Relaxed structures from a DFT study of RuCl2(CO)3 adsorbed on Ru(0001) precovered with 9.8 H per nm²

They can include metastable forms and reference structures, such as a clean host or a free molecule. Learned potentials proposed many of the starting structures, and made any amorphous part.

A slab (H10Ru64), relaxed in rev-vdW-DF2 with the first 32 atoms held:
74
Lattice="10.8425 0 0 -5.4212 9.3898 0 0 0 22.5" pbc="T T F"
Ru 0 1.565 6
Ru 2.711 1.565 6
Ru 5.421 1.565 6
Ru 8.132 1.565 6
Ru -1.355 3.912 6
Ru 1.355 3.912 6
Ru 4.066 3.912 6
Ru 6.777 3.912 6
Ru -2.711 6.26 6
Ru 0 6.26 6
Ru 2.711 6.26 6
Ru 5.421 6.26 6
Ru -4.066 8.607 6
Ru -1.355 8.607 6
Ru 1.355 8.607 6
Ru 4.066 8.607 6
Ru 1.355 0.783 8.138
Ru 4.066 0.783 8.138
Ru 6.777 0.783 8.138
Ru 9.487 0.783 8.138
Ru 0 3.13 8.138
Ru 2.711 3.13 8.138
Ru 5.421 3.13 8.138
Ru 8.132 3.13 8.138
Ru -1.355 5.477 8.138
Ru 1.355 5.477 8.138
Ru 4.066 5.477 8.138
Ru 6.777 5.477 8.138
Ru -2.711 7.825 8.138
Ru 0 7.825 8.138
Ru 2.711 7.825 8.138
Ru 5.421 7.825 8.138
Ru 0.007 1.56 10.264
Ru 2.715 1.562 10.27
Ru 5.429 1.563 10.251
Ru 8.132 1.565 10.253
Ru -1.355 3.912 10.26
Ru 1.363 3.909 10.264
Ru 4.071 3.909 10.269
Ru 6.782 3.907 10.251
Ru -2.703 6.258 10.251
Ru 0 6.26 10.253
Ru 2.717 6.255 10.264
Ru 5.426 6.257 10.269
Ru -4.061 8.605 10.269
Ru -1.35 8.602 10.251
Ru 1.355 8.607 10.26
Ru 4.074 8.604 10.263
Ru 4.084 0.772 12.347
Ru 6.787 0.792 12.337
Ru 9.478 0.787 12.325
Ru 5.456 3.11 12.347
Ru 8.129 3.116 12.337
Ru -1.344 5.487 12.336
Ru 1.346 5.483 12.325
Ru 6.795 5.467 12.348
Ru -2.676 7.805 12.347
Ru -0.003 7.811 12.336
Ru 1.334 0.796 12.389
Ru -0.012 3.137 12.353
Ru 2.688 3.141 12.388
Ru 4.045 5.491 12.388
Ru 2.699 7.832 12.352
Ru 5.399 7.836 12.389
H 10.831 0.006 13.436
H 4.108 2.329 13.395
H 1.343 2.354 13.443
H -1.361 3.914 13.419
H 2.7 4.702 13.434
H 5.459 4.668 13.396
H -4.026 7.023 13.394
H 4.056 7.049 13.442
H 1.35 8.612 13.417
H -2.674 9.365 13.394

A slab (H10Ru64), relaxed in rev-vdW-DF2 with the first 32 atoms held:
74
Lattice="10.8425 0 0 -5.4212 9.3898 0 0 0 22.5" pbc="T T F"
Ru 0 1.565 6
Ru 2.711 1.565 6
Ru 5.421 1.565 6
Ru 8.132 1.565 6
Ru -1.355 3.912 6
Ru 1.355 3.912 6
Ru 4.066 3.912 6
Ru 6.777 3.912 6
Ru -2.711 6.26 6
Ru 0 6.26 6
Ru 2.711 6.26 6
Ru 5.421 6.26 6
Ru -4.066 8.607 6
Ru -1.355 8.607 6
Ru 1.355 8.607 6
Ru 4.066 8.607 6
Ru 1.355 0.783 8.138
Ru 4.066 0.783 8.138
Ru 6.777 0.783 8.138
Ru 9.487 0.783 8.138
Ru 0 3.13 8.138
Ru 2.711 3.13 8.138
Ru 5.421 3.13 8.138
Ru 8.132 3.13 8.138
Ru -1.355 5.477 8.138
Ru 1.355 5.477 8.138
Ru 4.066 5.477 8.138
Ru 6.777 5.477 8.138
Ru -2.711 7.825 8.138
Ru 0 7.825 8.138
Ru 2.711 7.825 8.138
Ru 5.421 7.825 8.138
Ru 6.787 3.908 10.243
Ru 0.001 6.255 10.247
Ru 5.426 6.26 10.244
Ru 0.006 1.562 10.254
Ru 2.713 1.563 10.255
Ru 5.428 1.566 10.259
Ru 8.136 1.563 10.252
Ru -1.35 3.907 10.282
Ru 1.361 3.914 10.261
Ru 4.073 3.909 10.277
Ru -2.709 6.254 10.261
Ru 2.72 6.254 10.254
Ru -4.062 8.607 10.278
Ru -1.35 8.604 10.262
Ru 1.36 8.605 10.272
Ru 4.069 8.602 10.258
Ru 5.449 3.136 12.332
Ru 4.071 5.494 12.331
Ru 6.765 5.463 12.347
Ru -0.002 7.807 12.334
Ru 2.711 7.799 12.333
Ru 1.354 0.804 12.359
Ru 4.069 0.777 12.38
Ru 6.775 0.777 12.357
Ru 9.495 0.779 12.379
Ru 0.029 3.117 12.36
Ru 2.707 3.131 12.359
Ru 8.101 3.127 12.357
Ru -1.347 5.506 12.358
Ru 1.361 5.501 12.351
Ru -2.688 7.812 12.358
Ru 5.406 7.806 12.355
H 2.723 0.005 13.412
H 5.419 0.001 13.417
H 10.823 0.003 13.417
H 9.483 2.338 13.399
H 4.078 2.355 13.403
H 0.017 4.721 13.404
H 2.711 4.726 13.407
H 8.093 4.693 13.409
H 6.757 7.004 13.403
H 2.718 9.385 13.404

A slab (H10Ru64), relaxed in rev-vdW-DF2 with the first 32 atoms held:
74
Lattice="10.8425 0 0 -5.4212 9.3898 0 0 0 22.5" pbc="T T F"
Ru 0 1.565 6
Ru 2.711 1.565 6
Ru 5.421 1.565 6
Ru 8.132 1.565 6
Ru -1.355 3.912 6
Ru 1.355 3.912 6
Ru 4.066 3.912 6
Ru 6.777 3.912 6
Ru -2.711 6.26 6
Ru 0 6.26 6
Ru 2.711 6.26 6
Ru 5.421 6.26 6
Ru -4.066 8.607 6
Ru -1.355 8.607 6
Ru 1.355 8.607 6
Ru 4.066 8.607 6
Ru 1.355 0.783 8.138
Ru 4.066 0.783 8.138
Ru 6.777 0.783 8.138
Ru 9.487 0.783 8.138
Ru 0 3.13 8.138
Ru 2.711 3.13 8.138
Ru 5.421 3.13 8.138
Ru 8.132 3.13 8.138
Ru -1.355 5.477 8.138
Ru 1.355 5.477 8.138
Ru 4.066 5.477 8.138
Ru 6.777 5.477 8.138
Ru -2.711 7.825 8.138
Ru 0 7.825 8.138
Ru 2.711 7.825 8.138
Ru 5.421 7.825 8.138
Ru 1.358 8.601 10.25
Ru 0.007 1.559 10.258
Ru 2.72 1.561 10.262
Ru 5.432 1.563 10.257
Ru 8.132 1.567 10.254
Ru -1.346 3.913 10.261
Ru 1.366 3.911 10.261
Ru 4.069 3.907 10.268
Ru 6.782 3.906 10.257
Ru -2.703 6.257 10.252
Ru -0.002 6.26 10.253
Ru 2.719 6.255 10.267
Ru 5.425 6.256 10.272
Ru -4.058 8.607 10.273
Ru -1.348 8.601 10.252
Ru 4.074 8.603 10.264
Ru 4.06 0.773 12.347
Ru 9.5 0.79 12.321
Ru 0.014 3.121 12.337
Ru -1.35 5.484 12.337
Ru 1.348 5.467 12.324
Ru 6.795 5.481 12.35
Ru -2.677 7.8 12.348
Ru 0.001 7.814 12.333
Ru 1.34 0.817 12.36
Ru 6.795 0.768 12.35
Ru 2.673 3.124 12.361
Ru 5.448 3.119 12.379
Ru 8.151 3.126 12.354
Ru 4.048 5.49 12.389
Ru 2.703 7.831 12.352
Ru 5.403 7.837 12.387
H -0.01 0.038 13.433
H 4.074 2.33 13.393
H 6.794 2.33 13.432
H -1.328 3.914 13.418
H 2.671 4.686 13.428
H 5.436 4.677 13.402
H -4.019 7.03 13.407
H 4.046 7.049 13.44
H 1.354 8.594 13.438
H -2.672 9.376 13.399

A slab (H10Ru64), relaxed in rev-vdW-DF2 with the first 32 atoms held:
74
Lattice="10.8425 0 0 -5.4212 9.3898 0 0 0 22.5" pbc="T T F"
Ru 0 1.565 6
Ru 2.711 1.565 6
Ru 5.421 1.565 6
Ru 8.132 1.565 6
Ru -1.355 3.912 6
Ru 1.355 3.912 6
Ru 4.066 3.912 6
Ru 6.777 3.912 6
Ru -2.711 6.26 6
Ru 0 6.26 6
Ru 2.711 6.26 6
Ru 5.421 6.26 6
Ru -4.066 8.607 6
Ru -1.355 8.607 6
Ru 1.355 8.607 6
Ru 4.066 8.607 6
Ru 1.355 0.783 8.138
Ru 4.066 0.783 8.138
Ru 6.777 0.783 8.138
Ru 9.487 0.783 8.138
Ru 0 3.13 8.138
Ru 2.711 3.13 8.138
Ru 5.421 3.13 8.138
Ru 8.132 3.13 8.138
Ru -1.355 5.477 8.138
Ru 1.355 5.477 8.138
Ru 4.066 5.477 8.138
Ru 6.777 5.477 8.138
Ru -2.711 7.825 8.138
Ru 0 7.825 8.138
Ru 2.711 7.825 8.138
Ru 5.421 7.825 8.138
Ru 0.003 6.255 10.248
Ru 5.425 6.258 10.239
Ru 0.005 1.563 10.254
Ru 2.714 1.563 10.256
Ru 5.428 1.564 10.261
Ru 8.137 1.562 10.257
Ru -1.347 3.906 10.283
Ru 1.361 3.912 10.26
Ru 4.071 3.906 10.273
Ru 6.788 3.91 10.251
Ru -2.706 6.251 10.251
Ru 2.718 6.251 10.251
Ru -4.061 8.607 10.269
Ru -1.35 8.6 10.27
Ru 1.36 8.604 10.275
Ru 4.072 8.601 10.262
Ru 5.449 3.122 12.331
Ru 1.365 5.496 12.349
Ru 6.776 5.475 12.344
Ru -2.695 7.809 12.331
Ru 0.003 7.806 12.336
Ru 2.7 7.808 12.329
Ru 1.353 0.78 12.355
Ru 4.074 0.773 12.384
Ru 6.776 0.776 12.36
Ru 9.495 0.775 12.38
Ru 0.028 3.117 12.361
Ru 2.709 3.132 12.358
Ru 8.099 3.129 12.359
Ru -1.36 5.509 12.356
Ru 4.07 5.487 12.352
Ru 5.427 7.81 12.354
H 4.072 2.35 13.406
H 9.485 2.336 13.4
H 0.013 4.726 13.397
H 2.709 4.724 13.419
H 8.097 4.718 13.424
H 5.432 6.252 13.442
H -2.709 9.386 13.41
H -0.005 9.385 13.42
H 2.717 9.385 13.41
H 5.415 9.384 13.427

A slab (C3Cl2H10O3Ru65), relaxed in rev-vdW-DF2 with the first 32 atoms held:
83
Lattice="10.8425 0 0 -5.4212 9.3898 0 0 0 25" pbc="T T F"
Ru 0 1.565 6
Ru 2.711 1.565 6
Ru 5.421 1.565 6
Ru 8.132 1.565 6
Ru -1.355 3.912 6
Ru 1.355 3.912 6
Ru 4.066 3.912 6
Ru 6.777 3.912 6
Ru -2.711 6.26 6
Ru 0 6.26 6
Ru 2.711 6.26 6
Ru 5.421 6.26 6
Ru -4.066 8.607 6
Ru -1.355 8.607 6
Ru 1.355 8.607 6
Ru 4.066 8.607 6
Ru 1.355 0.783 8.138
Ru 4.066 0.783 8.138
Ru 6.777 0.783 8.138
Ru 9.487 0.783 8.138
Ru 0 3.13 8.138
Ru 2.711 3.13 8.138
Ru 5.421 3.13 8.138
Ru 8.132 3.13 8.138
Ru -1.355 5.477 8.138
Ru 1.355 5.477 8.138
Ru 4.066 5.477 8.138
Ru 6.777 5.477 8.138
Ru -2.711 7.825 8.138
Ru 0 7.825 8.138
Ru 2.711 7.825 8.138
Ru 5.421 7.825 8.138
Ru 5.426 6.249 10.227
Ru -4.044 8.606 10.22
Ru 4.068 8.607 10.238
Ru 0 1.571 10.276
Ru 2.705 1.565 10.254
Ru 5.413 1.568 10.273
Ru 8.143 1.554 10.265
Ru -1.351 3.908 10.257
Ru 1.354 3.918 10.273
Ru 4.064 3.911 10.262
Ru 6.786 3.913 10.263
Ru -2.704 6.252 10.284
Ru 0.007 6.255 10.251
Ru 2.707 6.266 10.277
Ru -1.348 8.591 10.28
Ru 1.369 8.593 10.262
Ru 5.419 7.837 12.239
Ru 4.076 0.787 12.334
Ru 5.424 3.098 12.332
Ru 4.101 5.473 12.339
Ru 0.004 7.814 12.349
Ru 1.361 0.738 12.35
Ru 9.508 0.746 12.385
Ru 6.744 0.788 12.357
Ru -0.004 3.116 12.386
Ru 2.719 3.113 12.372
Ru 8.121 3.127 12.371
Ru -1.325 5.472 12.382
Ru 1.337 5.476 12.363
Ru 6.729 5.479 12.351
Ru -2.745 7.852 12.36
Ru 2.717 7.779 12.515
H 8.048 0.044 13.323
H -1.334 2.342 13.396
H 1.346 2.338 13.394
H 4.029 2.367 13.437
H 6.789 2.363 13.428
H -2.705 4.717 13.377
H -0.012 4.693 13.441
H 2.705 4.676 13.365
H -1.366 7.016 13.39
H -0.001 9.356 13.422
Cl -3.677 8.835 14.446
Cl 5.385 5.681 14.459
C 2.561 7.426 14.552
Ru 4.48 8.093 14.774
O 1.726 7.036 15.295
C 9.362 0.39 15.35
O 9.026 1.364 15.879
C 4.682 7.64 16.613
O 4.774 7.358 17.724

A slab (C3Cl2H10O3Ru65), relaxed in rev-vdW-DF2 with the first 32 atoms held:
83
Lattice="10.8425 0 0 -5.4212 9.3898 0 0 0 25" pbc="T T F"
Ru 0 1.565 6
Ru 2.711 1.565 6
Ru 5.421 1.565 6
Ru 8.132 1.565 6
Ru -1.355 3.912 6
Ru 1.355 3.912 6
Ru 4.066 3.912 6
Ru 6.777 3.912 6
Ru -2.711 6.26 6
Ru 0 6.26 6
Ru 2.711 6.26 6
Ru 5.421 6.26 6
Ru -4.066 8.607 6
Ru -1.355 8.607 6
Ru 1.355 8.607 6
Ru 4.066 8.607 6
Ru 1.355 0.783 8.138
Ru 4.066 0.783 8.138
Ru 6.777 0.783 8.138
Ru 9.487 0.783 8.138
Ru 0 3.13 8.138
Ru 2.711 3.13 8.138
Ru 5.421 3.13 8.138
Ru 8.132 3.13 8.138
Ru -1.355 5.477 8.138
Ru 1.355 5.477 8.138
Ru 4.066 5.477 8.138
Ru 6.777 5.477 8.138
Ru -2.711 7.825 8.138
Ru 0 7.825 8.138
Ru 2.711 7.825 8.138
Ru 5.421 7.825 8.138
Ru 1.359 3.908 10.247
Ru -2.71 6.253 10.249
Ru 5.432 6.261 10.245
Ru -1.334 8.614 10.242
Ru 0.009 1.564 10.267
Ru 2.714 1.562 10.257
Ru 5.412 1.565 10.305
Ru 8.136 1.569 10.263
Ru -1.352 3.911 10.258
Ru 4.076 3.911 10.256
Ru 6.786 3.916 10.25
Ru 0.004 6.251 10.261
Ru 2.716 6.257 10.259
Ru -4.074 8.599 10.276
Ru 1.349 8.596 10.288
Ru 4.074 8.613 10.258
Ru 8.135 3.126 12.339
Ru 4.068 5.497 12.312
Ru -2.741 7.794 12.275
Ru 2.721 7.814 12.347
Ru 4.034 0.748 12.405
Ru 1.377 0.783 12.383
Ru 6.794 0.787 12.387
Ru 9.469 0.771 12.366
Ru -0.004 3.133 12.376
Ru 5.428 3.133 12.353
Ru 2.742 3.165 12.37
Ru -1.368 5.484 12.351
Ru 1.395 5.484 12.367
Ru 6.749 5.453 12.413
Ru 0.004 7.814 12.361
Ru 5.418 7.79 12.374
H 5.457 0.021 13.399
H 10.786 0.008 13.352
H 6.797 2.322 13.411
H -1.329 2.379 13.419
H 1.339 2.435 13.381
H 4.063 2.407 13.396
H 0.045 4.634 13.367
H 2.746 4.704 13.43
H 1.406 7.004 13.416
H 2.735 9.381 13.431
C 6.436 5.127 14.436
Cl 2.61 0.181 14.456
Cl -1.397 6.551 14.551
Ru -3.852 7.04 14.715
C 5.194 7.479 15.036
O 6.042 4.239 15.122
O 4.148 7.675 15.501
C -3.626 6.928 16.617
O -3.532 6.814 17.757

A slab (C3Cl2H10O3Ru65), relaxed in rev-vdW-DF2 with the first 32 atoms held:
83
Lattice="10.8425 0 0 -5.4212 9.3898 0 0 0 25" pbc="T T F"
Ru 0 1.565 6
Ru 2.711 1.565 6
Ru 5.421 1.565 6
Ru 8.132 1.565 6
Ru -1.355 3.912 6
Ru 1.355 3.912 6
Ru 4.066 3.912 6
Ru 6.777 3.912 6
Ru -2.711 6.26 6
Ru 0 6.26 6
Ru 2.711 6.26 6
Ru 5.421 6.26 6
Ru -4.066 8.607 6
Ru -1.355 8.607 6
Ru 1.355 8.607 6
Ru 4.066 8.607 6
Ru 1.355 0.783 8.138
Ru 4.066 0.783 8.138
Ru 6.777 0.783 8.138
Ru 9.487 0.783 8.138
Ru 0 3.13 8.138
Ru 2.711 3.13 8.138
Ru 5.421 3.13 8.138
Ru 8.132 3.13 8.138
Ru -1.355 5.477 8.138
Ru 1.355 5.477 8.138
Ru 4.066 5.477 8.138
Ru 6.777 5.477 8.138
Ru -2.711 7.825 8.138
Ru 0 7.825 8.138
Ru 2.711 7.825 8.138
Ru 5.421 7.825 8.138
Ru 1.359 3.908 10.247
Ru -2.71 6.253 10.249
Ru 5.432 6.261 10.245
Ru -1.334 8.614 10.242
Ru 0.009 1.564 10.267
Ru 2.714 1.562 10.257
Ru 5.412 1.565 10.305
Ru 8.136 1.568 10.263
Ru -1.352 3.911 10.258
Ru 4.076 3.911 10.256
Ru 6.786 3.916 10.25
Ru 0.004 6.251 10.261
Ru 2.716 6.257 10.259
Ru -4.074 8.599 10.276
Ru 1.349 8.596 10.288
Ru 4.074 8.613 10.258
Ru 8.135 3.126 12.339
Ru 4.068 5.497 12.312
Ru -2.741 7.794 12.276
Ru 2.721 7.814 12.347
Ru 4.034 0.747 12.404
Ru 1.377 0.783 12.383
Ru 6.794 0.787 12.387
Ru 9.469 0.771 12.366
Ru -0.004 3.133 12.376
Ru 5.429 3.133 12.353
Ru 2.741 3.164 12.37
Ru -1.368 5.484 12.351
Ru 1.394 5.484 12.367
Ru 6.748 5.453 12.412
Ru 0.005 7.814 12.361
Ru 5.418 7.79 12.375
H 5.458 0.021 13.4
H 10.786 0.008 13.351
H 6.798 2.322 13.411
H -1.329 2.379 13.418
H 1.339 2.435 13.381
H 4.063 2.407 13.396
H 0.045 4.634 13.367
H 2.746 4.704 13.43
H 1.406 7.004 13.417
H 2.735 9.381 13.431
C 6.433 5.126 14.435
Cl 2.61 0.178 14.455
Cl -1.399 6.545 14.554
Ru -3.854 7.038 14.716
C 5.192 7.479 15.034
O 6.036 4.238 15.119
O 4.146 7.676 15.499
C -3.631 6.925 16.617
O -3.54 6.809 17.757

A slab (C3Cl2H10O3Ru65), relaxed in rev-vdW-DF2 with the first 32 atoms held:
83
Lattice="10.8425 0 0 -5.4212 9.3898 0 0 0 25" pbc="T T F"
Ru 0 1.565 6
Ru 2.711 1.565 6
Ru 5.421 1.565 6
Ru 8.132 1.565 6
Ru -1.355 3.912 6
Ru 1.355 3.912 6
Ru 4.066 3.912 6
Ru 6.777 3.912 6
Ru -2.711 6.26 6
Ru 0 6.26 6
Ru 2.711 6.26 6
Ru 5.421 6.26 6
Ru -4.066 8.607 6
Ru -1.355 8.607 6
Ru 1.355 8.607 6
Ru 4.066 8.607 6
Ru 1.355 0.783 8.138
Ru 4.066 0.783 8.138
Ru 6.777 0.783 8.138
Ru 9.487 0.783 8.138
Ru 0 3.13 8.138
Ru 2.711 3.13 8.138
Ru 5.421 3.13 8.138
Ru 8.132 3.13 8.138
Ru -1.355 5.477 8.138
Ru 1.355 5.477 8.138
Ru 4.066 5.477 8.138
Ru 6.777 5.477 8.138
Ru -2.711 7.825 8.138
Ru 0 7.825 8.138
Ru 2.711 7.825 8.138
Ru 5.421 7.825 8.138
Ru 6.781 3.912 10.243
Ru 5.427 6.263 10.241
Ru -1.347 8.608 10.249
Ru 0.009 1.561 10.273
Ru 2.712 1.563 10.254
Ru 5.41 1.569 10.309
Ru 8.136 1.569 10.257
Ru -1.356 3.908 10.269
Ru 1.358 3.904 10.251
Ru 4.072 3.901 10.258
Ru -2.702 6.261 10.251
Ru 0.008 6.252 10.264
Ru 2.714 6.256 10.26
Ru -4.066 8.597 10.272
Ru 1.349 8.611 10.277
Ru 4.074 8.609 10.272
Ru 8.123 3.109 12.317
Ru 4.048 5.476 12.316
Ru -2.731 7.821 12.321
Ru 0.022 7.822 12.338
Ru 1.364 0.767 12.384
Ru 4.067 0.756 12.381
Ru 6.796 0.794 12.357
Ru 9.455 0.797 12.38
Ru -0.001 3.133 12.38
Ru 5.464 3.149 12.384
Ru 2.723 3.151 12.373
Ru -1.366 5.494 12.353
Ru 1.365 5.479 12.363
Ru 6.758 5.473 12.363
Ru 2.689 7.826 12.37
Ru 5.426 7.793 12.383
H 4.023 7.014 13.35
H 5.458 0.039 13.4
H 8.146 0.009 13.44
H 10.78 0 13.365
H -1.352 2.382 13.43
H 1.35 2.389 13.398
H 4.044 2.353 13.37
H 0.095 4.618 13.379
H 2.762 4.666 13.43
H 1.354 7.011 13.43
C 6.361 4.943 14.279
Cl -2.792 9.24 14.41
O 5.88 3.91 14.696
Cl -1.465 6.072 14.72
Ru -3.838 6.729 14.864
C 5.312 7.375 15.336
O 4.338 7.758 15.829
C -3.608 6.431 16.72
O -3.492 6.186 17.839

A slab (C3Cl2H10O3Ru65), relaxed in rev-vdW-DF2 with the first 32 atoms held:
83
Lattice="10.8425 0 0 -5.4212 9.3898 0 0 0 25" pbc="T T F"
Ru 0 1.565 6
Ru 2.711 1.565 6
Ru 5.421 1.565 6
Ru 8.132 1.565 6
Ru -1.355 3.912 6
Ru 1.355 3.912 6
Ru 4.066 3.912 6
Ru 6.777 3.912 6
Ru -2.711 6.26 6
Ru 0 6.26 6
Ru 2.711 6.26 6
Ru 5.421 6.26 6
Ru -4.066 8.607 6
Ru -1.355 8.607 6
Ru 1.355 8.607 6
Ru 4.066 8.607 6
Ru 1.355 0.783 8.138
Ru 4.066 0.783 8.138
Ru 6.777 0.783 8.138
Ru 9.487 0.783 8.138
Ru 0 3.13 8.138
Ru 2.711 3.13 8.138
Ru 5.421 3.13 8.138
Ru 8.132 3.13 8.138
Ru -1.355 5.477 8.138
Ru 1.355 5.477 8.138
Ru 4.066 5.477 8.138
Ru 6.777 5.477 8.138
Ru -2.711 7.825 8.138
Ru 0 7.825 8.138
Ru 2.711 7.825 8.138
Ru 5.421 7.825 8.138
Ru 5.432 1.562 10.239
Ru 4.07 3.913 10.244
Ru 6.787 3.911 10.249
Ru 0.034 6.273 10.243
Ru -1.351 8.604 10.247
Ru -0.007 1.565 10.264
Ru 2.719 1.562 10.272
Ru 8.128 1.575 10.279
Ru -1.362 3.903 10.256
Ru 1.362 3.906 10.254
Ru -2.72 6.251 10.261
Ru 2.713 6.253 10.263
Ru 5.428 6.252 10.281
Ru -4.063 8.597 10.267
Ru 1.353 8.603 10.275
Ru 4.073 8.612 10.271
Ru -1.379 5.464 12.244
Ru 4.099 0.792 12.341
Ru 6.751 0.763 12.344
Ru 0.02 3.138 12.336
Ru 2.739 3.137 12.338
Ru 4.045 5.461 12.348
Ru 1.339 0.786 12.374
Ru 9.494 0.769 12.352
Ru 5.406 3.116 12.359
Ru 1.37 5.435 12.357
Ru 6.825 5.463 12.412
Ru -2.674 7.822 12.376
Ru -0.034 7.832 12.368
Ru 2.728 7.824 12.372
Ru 5.413 7.817 12.382
Ru 8.191 3.123 12.529
H 1.394 7.068 13.347
H 0.03 0.009 13.439
H 2.678 0.09 13.356
H 1.42 2.248 13.383
H 4.111 2.358 13.427
H 6.727 2.358 13.375
H 5.403 4.66 13.357
H 4.047 7.016 13.43
H 6.737 7.041 13.385
H 2.655 9.361 13.407
Cl 0.42 4.481 14.458
Cl -1.328 7.438 14.469
C 8.565 2.85 14.568
Ru -2.107 4.851 14.769
O 8.668 1.919 15.292
C 6.971 5.117 15.31
O 5.953 5.264 15.843
C -1.64 4.812 16.623
O -1.367 4.751 17.738
